Relaxed structures from a DFT study of a Ga dangling bond (backed by two As and one O) near the interface of Al2O3 on Ga-terminated GaAs(001)

They can include metastable forms and reference structures, such as a clean host or a free molecule. Learned potentials proposed many of the starting structures, and made any amorphous part.

A reaction's end (Al56As48Ga56H3O95, net moment 1 μB), relaxed in r2SCAN:
258
Lattice="11.3358 0 0 0 11.3358 0 -0.0466 0.1965 31.2178" pbc="T T T"
Ga 8.173 2.551 0.122
O 1.754 4.122 0.24
Ga 8.662 8.708 0.158
Ga 2.587 8.859 0.244
H 9.702 2.873 0.254
Ga 0.109 11.267 0.301
Ga 5.869 5.459 0.365
Ga 5.257 0.473 0.482
Ga 2.869 2.928 0.975
As 1.297 7.2 1.494
As 7.053 7.304 1.5
As 10.011 4.659 1.693
As 4.086 10.099 1.727
As 9.883 10.082 1.738
As 1.311 1.381 1.9
As 6.956 1.482 1.858
As 4.378 4.453 1.963
Ga 5.601 8.653 3.015
Ga 11.275 3.02 3.079
Ga 2.723 5.879 3.053
Ga 8.441 5.921 3.053
Ga 11.31 8.583 3.061
Ga 8.441 0.08 3.19
Ga 2.77 0.076 3.301
Ga 5.719 2.998 3.331
As 9.842 1.599 4.514
As 1.38 4.402 4.509
As 9.878 7.242 4.539
As 4.176 7.264 4.482
As 7.005 9.999 4.546
As 4.216 1.551 4.622
As 7.138 4.474 4.59
As 1.329 9.976 4.595
Ga 11.262 0.144 5.927
Ga 5.6 5.838 5.92
Ga 11.286 5.796 5.941
Ga 5.628 0.113 5.994
Ga 2.776 2.987 5.979
Ga 8.483 2.993 5.991
Ga 2.789 8.618 5.986
Ga 8.449 8.623 5.974
As 1.352 1.538 7.365
As 7.046 1.562 7.375
As 4.212 4.409 7.359
As 9.892 4.387 7.394
As 1.364 7.203 7.38
As 7.016 7.211 7.38
As 4.198 10.039 7.393
As 9.865 10.065 7.362
Ga 2.77 0.117 8.794
Ga 8.462 0.137 8.779
Ga 11.277 2.945 8.796
Ga 5.609 2.971 8.783
Ga 2.794 5.803 8.786
Ga 8.436 5.78 8.79
Ga 5.613 8.629 8.807
Ga 11.284 8.643 8.787
As 4.201 1.533 10.187
As 9.865 1.521 10.222
As 1.376 4.368 10.159
As 7.026 4.364 10.225
As 4.185 7.226 10.221
As 9.847 7.219 10.181
As 1.367 10.036 10.237
As 7.053 10.055 10.179
Ga 11.298 5.794 11.546
Ga 5.638 0.113 11.595
Ga 2.755 2.94 11.572
Ga 8.411 2.896 11.639
Ga 5.612 5.815 11.623
Ga 8.438 8.633 11.611
Ga 11.289 0.122 11.659
Ga 2.778 8.619 11.689
As 9.903 4.341 12.923
As 4.151 4.366 12.95
As 1.328 7.148 13.048
As 6.99 7.278 13.042
As 4.261 10.061 13.044
As 6.995 1.479 13.101
As 1.382 1.559 13.051
As 9.878 9.999 13.051
Ga 8.489 5.781 14.235
Ga 2.884 0.181 14.431
Ga 5.488 2.963 14.397
Ga 11.277 3.002 14.437
Ga 2.773 5.715 14.438
Ga 11.306 8.605 14.494
Ga 8.431 11.331 14.496
Ga 5.548 8.626 14.594
As 6.995 4.456 15.561
As 9.872 1.506 15.794
As 9.836 7.055 15.814
As 1.583 9.981 15.767
As 4.003 7.2 15.883
As 4.12 1.658 15.982
As 1.363 4.323 15.951
As 7.089 9.962 16.083
Ga 8.216 2.904 16.875
Ga 0.218 0.195 16.962
Ga 5.617 5.821 17.026
Ga 5.808 0.4 17.211
Ga 0.16 5.979 17.312
Ga 8.207 8.02 17.336
Ga 2.378 2.719 17.593
Ga 2.644 8.579 17.667
O 6.987 1.785 17.865
O 6.664 7.156 17.937
O 0.903 7.679 17.888
H 5.027 4.753 18.016
O 1.286 1.235 18.177
O 8.694 3.703 18.442
O 11.16 10.403 18.41
O 4.308 8.385 18.628
O 4.778 11.226 18.672
O 9.428 7.991 18.849
Al 11.103 8.696 18.799
O 11.246 5.085 18.913
O 2.823 3.882 18.988
O 2.312 9.974 19.204
Al 7.536 2.427 19.483
Al 5.813 7.608 19.525
Al 1.113 11.284 19.542
Al 10.023 3.87 19.66
Al 4.015 9.741 19.773
Al 5.202 0.782 20.093
O 6.379 3.769 20.067
Al 4.379 4.04 20.074
Al 1.38 4.745 20.11
O 4.911 6.048 20.205
O 6.914 0.745 20.294
O 9.129 2.295 20.284
O 0.336 3.16 20.325
O 1.875 6.592 20.268
O 7.336 6.895 20.386
O 6.068 9.295 20.411
Al 8.879 7.667 20.567
O -0.022 8.586 20.576
O 4.344 2.223 20.681
O 9.042 4.9 20.849
Al 7.228 5.186 20.796
O 10.894 11.267 20.757
O 1.851 0.877 20.987
Al 3.458 6.688 21.027
O 3.828 8.437 21.147
O 8.73 9.346 21.094
Al 7.327 10.484 21.175
O 4.276 11.006 21.168
Al 9.734 1.115 21.332
O 3.072 4.644 21.262
Al 0.57 7.061 21.399
Al 0.893 2.205 21.65
O 0.311 5.276 21.644
Al 10.395 9.789 21.574
Al 3.382 1.174 21.809
O 9.887 7.116 22.038
O 8.563 0.222 22.196
Al 5.014 9.263 22.234
Al 9.991 5.241 22.383
O 6.749 5.196 22.512
O 10.763 1.837 22.597
O 2.153 2.731 22.808
O 6.466 10.314 22.816
O 3.534 6.542 22.901
Al 2.961 4.475 23.021
O 1.047 7.663 23.012
O 6.028 7.856 23.016
O 6.665 2.104 23.236
O 9.015 3.84 23.3
Al 5.377 6.171 23.311
O 10.744 9.664 23.306
O 3.977 0.837 23.446
Al 7.224 3.785 23.496
O 4.614 4.357 23.6
O 3.722 9.39 23.592
Al 7.648 0.316 23.722
Al 10.644 7.593 23.815
Al 2.64 7.904 23.795
Al 9.835 2.439 23.983
O 10.635 5.799 24.017
Al 7.13 8.83 24.078
O 1.484 0.665 24.264
Al 5.332 1.608 24.253
Al 0.376 10.641 24.447
Al 3.071 10.877 24.443
Al 1.531 2.554 24.601
O 2.02 4.426 24.557
O 8.235 10.163 24.551
O 8.759 7.78 24.666
O 8.759 1.356 24.792
O 11.149 3.062 24.95
O 1.755 9.656 25
O 6.799 4.211 25.14
O 5.27 6.273 25.066
O 6.405 0.471 25.172
Al 4.99 4.436 25.386
Al 10.866 4.783 25.397
O 4.674 2.626 25.505
O 2.321 7.159 25.474
Al 9.468 9.353 25.488
O 11.006 8.133 25.564
O 6.097 8.93 25.61
O 10.611 10.735 25.799
O 3.969 11.372 25.926
Al 2.239 5.436 26.027
Al 1.318 8.436 26.225
O 9.381 5.112 26.317
Al 5.84 7.309 26.334
Al 7.792 1.102 26.368
O 2.021 2.285 26.363
Al 5.625 10.5 26.355
Al 8.946 7.062 26.492
Al 3.696 1.707 26.59
O 3.755 4.834 26.644
Al 7.589 4.536 26.707
O 0.617 5.203 26.743
O 7.32 6.473 26.807
O 7.906 2.744 26.965
O 8.86 8.878 27.079
Al 10.543 11.067 27.518
O 4.622 7.199 27.603
O 6.69 11.427 27.558
O 9.092 0.669 27.71
Al 0.85 2.28 27.759
O 6.043 4.484 27.813
O 2.059 8.98 27.76
O 4.78 9.81 27.826
O 0.7 0.532 28.001
O 10.655 3.127 27.979
O 9.909 6.883 28.006
Al 10.364 5.134 28.107
O 4.321 1.626 28.213
Al 4.507 5.499 28.266
Al 8.986 2.569 28.355
Al 3.72 8.492 28.386
O 10.984 9.684 28.499
O 8.608 4.45 28.699
Al 9.631 8.529 28.748
Al 4.729 11.249 28.792
Al 1.387 10.326 28.923
O 1.842 2.838 29.11
O 2.996 5.403 29.078
Al 7.602 11.375 29.164
Al 6.959 4.801 29.302
O 2.965 11.282 29.321
Al 3.111 1.716 29.533
O 0.066 5.332 29.598
O 8.114 1.734 29.715
O 8.384 9.799 29.685
Al 1.695 4.58 29.777
O 5.676 5.95 29.768
O 3.517 8.511 30.071
O 5.939 11.37 30.07
H 10.766 0.933 30.351
O 9.797 7.746 30.471
O 1.141 10.124 30.713
O 3.936 1.985 31.043
O 7.045 4.226 30.966
Ga 10.907 6.33 31.13

A reaction's end (Al56As48Ga56H3O95, net moment 1 μB), relaxed in r2SCAN:
258
Lattice="11.3358 0 0 0 11.3358 0 -0.0466 0.1965 31.2178" pbc="T T T"
O 1.763 4.111 0.235
Ga 8.65 8.687 0.16
Ga 2.605 8.776 0.234
Ga 8.153 2.744 0.275
Ga 5.782 5.497 0.325
Ga 0.119 11.193 0.262
Ga 5.26 0.47 0.495
Ga 2.856 2.904 0.988
As 9.778 4.316 1.414
As 1.26 7.137 1.48
As 7.045 7.265 1.487
As 9.867 10.043 1.748
As 4.093 10.055 1.708
As 1.312 1.334 1.891
As 6.955 1.454 1.884
As 4.364 4.437 1.964
Ga 8.442 5.762 2.939
Ga 11.204 2.967 2.99
Ga 2.687 5.833 3.05
Ga 5.598 8.607 3.009
Ga 11.295 8.527 3.052
Ga 8.436 0.038 3.208
Ga 2.768 0.021 3.287
Ga 5.697 2.965 3.339
As 9.838 1.559 4.51
As 1.317 4.341 4.457
As 9.844 7.13 4.46
As 4.155 7.225 4.469
As 6.987 9.953 4.542
As 4.195 1.507 4.615
As 7.127 4.435 4.579
As 1.314 9.928 4.579
Ga 11.252 0.098 5.916
Ga 2.729 2.943 5.943
Ga 11.261 5.745 5.912
Ga 5.582 5.802 5.904
Ga 8.438 8.537 5.922
Ga 5.614 0.075 5.99
Ga 8.469 2.951 5.98
Ga 2.775 8.579 5.977
As 4.181 4.365 7.327
As 9.845 9.999 7.324
As 1.332 1.497 7.358
As 7.034 1.523 7.367
As 9.876 4.348 7.386
As 1.342 7.157 7.357
As 7.001 7.168 7.367
As 4.181 10.003 7.387
Ga 2.757 0.084 8.788
Ga 8.454 0.084 8.755
Ga 5.587 2.938 8.764
Ga 11.263 2.909 8.789
Ga 8.423 5.744 8.782
Ga 2.778 5.765 8.766
Ga 5.603 8.595 8.795
Ga 11.27 8.602 8.768
As 4.188 1.504 10.181
As 9.85 1.48 10.208
As 1.363 4.336 10.152
As 7.006 4.332 10.213
As 4.171 7.192 10.207
As 9.835 7.186 10.174
As 1.351 10.002 10.225
As 7.041 10.022 10.172
Ga 11.289 5.768 11.542
Ga 5.63 0.087 11.588
Ga 2.746 2.916 11.567
Ga 8.399 2.865 11.625
Ga 5.601 5.789 11.615
Ga 8.43 8.606 11.607
Ga 11.279 0.094 11.651
Ga 2.768 8.591 11.677
As 4.141 4.345 12.949
As 9.889 4.316 12.915
As 1.372 1.536 13.046
As 1.32 7.126 13.046
As 6.98 7.254 13.04
As 4.251 10.036 13.038
As 9.869 9.976 13.049
As 6.986 1.457 13.097
Ga 8.482 5.762 14.235
Ga 2.879 0.165 14.428
Ga 5.483 2.947 14.395
Ga 11.27 2.985 14.432
Ga 2.769 5.7 14.44
Ga 11.301 8.589 14.494
Ga 8.426 11.314 14.493
Ga 5.541 8.609 14.593
As 6.988 4.442 15.566
As 9.866 1.491 15.793
As 9.829 7.043 15.816
As 1.578 9.971 15.77
As 3.998 7.184 15.891
As 4.115 1.647 15.982
As 1.351 4.314 15.95
As 7.08 9.954 16.084
Ga 8.218 2.896 16.88
Ga 0.219 0.194 16.965
Ga 5.619 5.814 17.037
Ga 5.808 0.399 17.216
Ga 0.159 5.98 17.314
Ga 8.206 8.019 17.34
Ga 2.377 2.723 17.595
Ga 2.647 8.578 17.672
O 6.987 1.784 17.878
O 6.666 7.152 17.945
O 0.901 7.682 17.895
H 5.034 4.746 18.034
O 1.285 1.24 18.181
O 8.703 3.7 18.444
O 11.162 10.411 18.42
O 4.315 8.397 18.636
O 4.784 11.231 18.685
Al 11.105 8.705 18.805
O 11.252 5.09 18.919
O 9.428 8.007 18.856
O 2.824 3.887 18.992
O 2.314 9.982 19.21
Al 7.543 2.435 19.491
Al 5.821 7.621 19.532
Al 1.116 11.294 19.548
Al 10.028 3.877 19.667
Al 4.015 9.753 19.78
Al 5.209 0.789 20.102
O 6.389 3.781 20.075
Al 4.387 4.048 20.071
Al 1.384 4.755 20.115
O 4.922 6.063 20.212
O 6.922 0.757 20.31
O 9.133 2.309 20.3
O 0.34 3.171 20.338
O 1.882 6.603 20.273
O 7.345 6.912 20.396
O 6.076 9.309 20.43
Al 8.884 7.69 20.577
O -0.016 8.601 20.584
O 4.353 2.233 20.686
Al 7.238 5.2 20.799
O 10.899 11.285 20.767
O 9.05 4.914 20.854
O 1.859 0.886 20.993
Al 3.467 6.698 21.03
O 8.74 9.369 21.113
O 3.832 8.449 21.156
Al 7.335 10.504 21.196
O 4.282 11.016 21.18
Al 9.741 1.131 21.347
O 3.084 4.657 21.263
Al 0.578 7.076 21.405
Al 10.409 9.806 21.588
Al 0.902 2.213 21.659
O 0.318 5.292 21.651
Al 3.389 1.188 21.82
O 9.894 7.135 22.045
O 8.57 0.248 22.222
Al 5.021 9.281 22.238
Al 9.999 5.261 22.388
O 6.765 5.21 22.518
O 10.773 1.849 22.614
O 2.171 2.742 22.808
O 6.473 10.333 22.837
O 3.548 6.552 22.905
Al 2.982 4.485 23.022
O 1.056 7.685 23.016
O 6.04 7.876 23.023
O 6.679 2.109 23.254
O 9.027 3.854 23.307
Al 5.395 6.188 23.311
O 10.757 9.694 23.322
O 3.99 0.85 23.457
Al 7.236 3.795 23.498
O 4.634 4.369 23.604
O 3.725 9.405 23.6
Al 7.663 0.352 23.752
Al 10.652 7.62 23.826
Al 2.653 7.915 23.79
Al 9.848 2.458 23.998
O 10.64 5.824 24.025
Al 7.141 8.867 24.075
O 1.495 0.69 24.271
Al 5.34 1.62 24.27
Al 0.384 10.671 24.472
Al 3.083 10.893 24.458
Al 1.546 2.572 24.605
O 2.037 4.441 24.555
O 8.251 10.194 24.562
O 8.778 7.812 24.674
O 8.765 1.399 24.839
O 11.166 3.086 24.953
O 1.764 9.695 25.027
O 6.819 4.208 25.148
O 5.301 6.283 25.065
O 6.424 0.5 25.208
Al 5.007 4.453 25.393
Al 10.874 4.803 25.399
O 4.682 2.646 25.514
O 2.331 7.184 25.468
Al 9.482 9.388 25.503
O 11.021 8.172 25.571
O 6.115 8.96 25.612
O 10.612 10.785 25.826
O 3.989 11.392 25.939
Al 2.251 5.461 26.016
Al 1.338 8.46 26.235
O 9.391 5.129 26.328
Al 5.86 7.336 26.324
Al 7.793 1.155 26.419
O 2.03 2.295 26.368
Al 5.652 10.525 26.373
Al 8.966 7.098 26.494
Al 3.708 1.728 26.603
O 3.762 4.861 26.639
Al 7.603 4.57 26.703
O 0.631 5.236 26.735
O 7.342 6.503 26.804
O 7.922 2.784 27.045
O 8.871 8.909 27.092
O 4.626 7.234 27.571
Al 10.541 11.094 27.554
O 6.687 11.492 27.611
O 9.079 0.689 27.804
Al 0.867 2.312 27.765
O 6.056 4.528 27.793
O 2.095 9.004 27.764
O 4.83 9.837 27.848
O 10.673 3.169 27.954
O 9.947 6.916 27.991
O 0.686 0.572 28.059
Al 10.401 5.173 28.094
O 4.348 1.671 28.221
Al 4.516 5.543 28.249
Al 9.02 2.655 28.431
Al 3.759 8.526 28.392
O 11.009 9.695 28.496
O 8.636 4.511 28.76
Al 9.654 8.546 28.761
Al 4.823 11.307 28.78
Al 1.425 10.337 28.92
O 1.879 2.863 29.099
O 3.023 5.432 29.086
Al 7.692 11.454 29.22
Al 6.953 4.854 29.289
O 3.014 11.288 29.299
Al 3.129 1.719 29.536
O 0.096 5.341 29.584
O 5.683 6.029 29.729
O 8.422 9.836 29.709
Al 1.729 4.601 29.778
O 8.306 1.837 29.889
O 3.573 8.465 30.077
O 6.008 11.451 30.088
O 9.777 7.721 30.467
H 10.861 2.301 30.584
H 10.946 3.043 30.664
O 1.181 10.055 30.692
O 6.886 4.209 30.92
O 3.935 1.971 31.058
Ga 10.848 6.257 31.144

A reaction's end (Al56As48Ga56H3O95, net moment 1 μB), relaxed in r2SCAN:
258
Lattice="11.3358 0 0 0 11.3358 0 -0.0466 0.1965 31.2178" pbc="T T T"
H 11.031 3.121 0.079
Ga 8.12 2.673 0.232
O 1.859 4.149 0.213
Ga 8.651 8.701 0.156
Ga 2.564 8.799 0.231
Ga 5.803 5.498 0.334
Ga 0.134 11.237 0.313
Ga 5.254 0.445 0.493
Ga 2.893 2.907 0.984
As 10.108 3.921 0.996
As 1.235 7.142 1.485
As 7.059 7.279 1.486
As 4.088 10.034 1.709
As 9.885 10.057 1.739
As 1.365 1.317 1.905
As 6.934 1.445 1.888
As 4.383 4.444 1.979
Ga 11.218 2.888 3.025
Ga 2.68 5.827 3.043
Ga 8.465 5.797 2.988
Ga 5.598 8.595 3.014
Ga 11.28 8.541 3.069
Ga 8.428 0.03 3.198
Ga 2.797 11.34 3.304
Ga 5.707 2.973 3.36
As 1.291 4.346 4.449
As 9.812 1.545 4.53
As 4.144 7.218 4.472
As 9.843 7.175 4.509
As 6.981 9.954 4.546
As 4.194 1.514 4.625
As 7.123 4.446 4.609
As 1.316 9.933 4.589
Ga 11.246 0.095 5.93
Ga 2.713 2.949 5.944
Ga 5.561 5.796 5.923
Ga 11.253 5.759 5.925
Ga 5.611 0.08 5.997
Ga 8.456 2.96 6.001
Ga 2.771 8.578 5.984
Ga 8.428 8.566 5.958
As 4.158 4.364 7.343
As 1.324 1.501 7.364
As 7.028 1.524 7.381
As 9.874 4.353 7.396
As 1.341 7.16 7.37
As 6.99 7.171 7.375
As 4.178 10.004 7.391
As 9.841 10.017 7.355
Ga 2.753 0.086 8.791
Ga 8.448 0.098 8.778
Ga 5.575 2.939 8.771
Ga 11.258 2.914 8.799
Ga 8.414 5.747 8.788
Ga 2.767 5.768 8.784
Ga 5.596 8.597 8.805
Ga 11.265 8.604 8.78
As 4.18 1.503 10.188
As 9.845 1.49 10.223
As 1.354 4.338 10.165
As 6.998 4.334 10.216
As 4.165 7.195 10.216
As 9.827 7.188 10.181
As 1.347 10.005 10.231
As 7.035 10.024 10.181
Ga 5.623 0.088 11.595
Ga 2.74 2.916 11.574
Ga 8.39 2.871 11.633
Ga 5.595 5.791 11.62
Ga 11.279 5.77 11.55
Ga 8.423 8.607 11.613
Ga 11.275 0.097 11.657
Ga 2.763 8.594 11.684
As 9.881 4.319 12.923
As 4.137 4.346 12.951
As 1.314 7.128 13.049
As 6.974 7.256 13.044
As 4.245 10.037 13.044
As 1.367 1.536 13.051
As 6.98 1.458 13.101
As 9.864 9.977 13.052
Ga 8.475 5.765 14.24
Ga 2.875 0.166 14.432
Ga 5.477 2.947 14.398
Ga 11.264 2.985 14.435
Ga 2.763 5.699 14.44
Ga 11.296 8.59 14.496
Ga 8.42 11.314 14.495
Ga 5.535 8.608 14.597
As 6.982 4.442 15.568
As 9.861 1.49 15.794
As 9.825 7.044 15.816
As 1.574 9.97 15.771
As 1.347 4.313 15.95
As 3.993 7.181 15.892
As 4.111 1.647 15.983
As 7.077 9.953 16.085
Ga 8.214 2.896 16.877
Ga 0.214 0.193 16.963
Ga 5.613 5.811 17.039
Ga 5.805 0.398 17.214
Ga 0.155 5.979 17.312
Ga 8.203 8.017 17.339
Ga 2.373 2.72 17.594
Ga 2.644 8.576 17.67
O 6.984 1.783 17.875
O 6.662 7.151 17.943
O 0.898 7.68 17.891
H 5.029 4.744 18.037
O 1.28 1.238 18.178
O 8.7 3.7 18.441
O 11.158 10.409 18.417
O 4.313 8.396 18.632
O 4.78 11.23 18.681
Al 11.103 8.703 18.802
O 11.25 5.088 18.915
O 9.427 8.004 18.853
O 2.821 3.885 18.988
O 2.311 9.981 19.206
Al 7.541 2.433 19.488
Al 5.818 7.62 19.53
Al 1.113 11.292 19.545
Al 10.027 3.875 19.662
Al 4.012 9.752 19.774
Al 5.208 0.788 20.098
O 6.388 3.779 20.071
Al 4.385 4.047 20.067
Al 1.383 4.753 20.11
O 4.921 6.062 20.21
O 6.92 0.755 20.305
O 9.132 2.307 20.295
O 0.339 3.168 20.333
O 1.881 6.602 20.267
O 7.343 6.91 20.391
O 6.076 9.307 20.423
Al 8.883 7.685 20.573
O -0.017 8.599 20.579
O 4.352 2.232 20.681
O 9.05 4.912 20.848
Al 7.238 5.198 20.794
O 10.9 11.281 20.762
O 1.859 0.885 20.989
Al 3.465 6.698 21.026
O 8.739 9.364 21.108
O 3.83 8.449 21.15
Al 7.335 10.501 21.188
O 4.281 11.014 21.175
Al 9.743 1.129 21.341
O 3.082 4.656 21.258
Al 0.578 7.074 21.4
O 0.319 5.289 21.645
Al 10.407 9.803 21.582
Al 0.903 2.212 21.654
Al 3.389 1.187 21.815
O 9.895 7.131 22.039
O 8.572 0.244 22.212
Al 5.02 9.282 22.231
Al 9.999 5.257 22.382
O 6.769 5.208 22.513
O 10.776 1.845 22.608
O 2.172 2.74 22.805
O 6.473 10.333 22.828
O 3.547 6.552 22.9
Al 2.981 4.486 23.017
O 1.056 7.68 23.011
O 6.041 7.876 23.012
O 6.681 2.107 23.246
O 9.031 3.85 23.301
Al 5.397 6.188 23.3
O 10.757 9.688 23.315
O 3.991 0.847 23.451
Al 7.24 3.793 23.492
O 4.635 4.367 23.591
O 3.729 9.403 23.595
Al 7.664 0.347 23.741
Al 10.652 7.615 23.818
Al 2.653 7.915 23.788
Al 9.851 2.453 23.992
O 10.641 5.819 24.017
Al 7.141 8.863 24.066
O 1.498 0.686 24.271
Al 5.343 1.615 24.261
Al 0.386 10.667 24.462
Al 3.084 10.89 24.452
Al 1.549 2.57 24.603
O 2.038 4.44 24.551
O 8.252 10.189 24.551
O 8.779 7.807 24.664
O 8.768 1.391 24.826
O 11.168 3.079 24.951
O 1.764 9.683 25.011
O 6.822 4.206 25.141
O 5.307 6.283 25.054
O 6.426 0.495 25.198
Al 5.012 4.45 25.375
Al 10.88 4.799 25.388
O 4.686 2.643 25.503
O 2.333 7.178 25.466
Al 9.482 9.382 25.492
O 11.019 8.161 25.566
O 6.117 8.958 25.603
O 10.614 10.773 25.814
O 3.989 11.39 25.933
Al 2.259 5.455 26.017
Al 1.335 8.455 26.226
O 9.401 5.12 26.324
Al 5.866 7.333 26.314
Al 7.799 1.145 26.405
O 2.037 2.304 26.367
Al 5.649 10.52 26.365
Al 8.97 7.092 26.485
Al 3.713 1.727 26.595
O 3.78 4.858 26.624
Al 7.608 4.564 26.699
O 0.634 5.224 26.728
O 7.346 6.496 26.793
O 7.93 2.778 27.024
O 8.87 8.905 27.081
Al 10.549 11.09 27.542
O 4.64 7.234 27.569
O 6.688 11.48 27.597
O 9.085 0.683 27.78
Al 0.872 2.3 27.767
O 6.069 4.52 27.799
O 2.088 9.003 27.753
O 4.821 9.83 27.84
O 0.711 0.554 28.016
O 10.681 3.154 27.988
O 9.942 6.911 27.987
Al 10.412 5.168 28.082
O 4.35 1.665 28.215
Al 4.538 5.539 28.236
Al 9.016 2.638 28.417
Al 3.748 8.516 28.384
O 11.005 9.696 28.498
Al 9.647 8.547 28.748
O 8.642 4.5 28.752
Al 4.81 11.296 28.776
Al 1.422 10.341 28.914
O 3.032 5.441 29.04
O 1.876 2.853 29.109
Al 7.676 11.437 29.2
Al 6.966 4.847 29.296
O 3.012 11.289 29.3
Al 3.138 1.718 29.533
O 0.142 5.373 29.541
O 5.694 6.022 29.734
O 8.418 9.829 29.696
O 8.247 1.812 29.841
Al 1.756 4.607 29.753
O 3.519 8.476 30.067
O 5.996 11.424 30.082
H 10.781 0.93 30.384
O 9.774 7.724 30.459
O 1.165 10.115 30.698
O 6.907 4.212 30.934
O 3.949 1.964 31.053
Ga 10.872 6.287 31.088
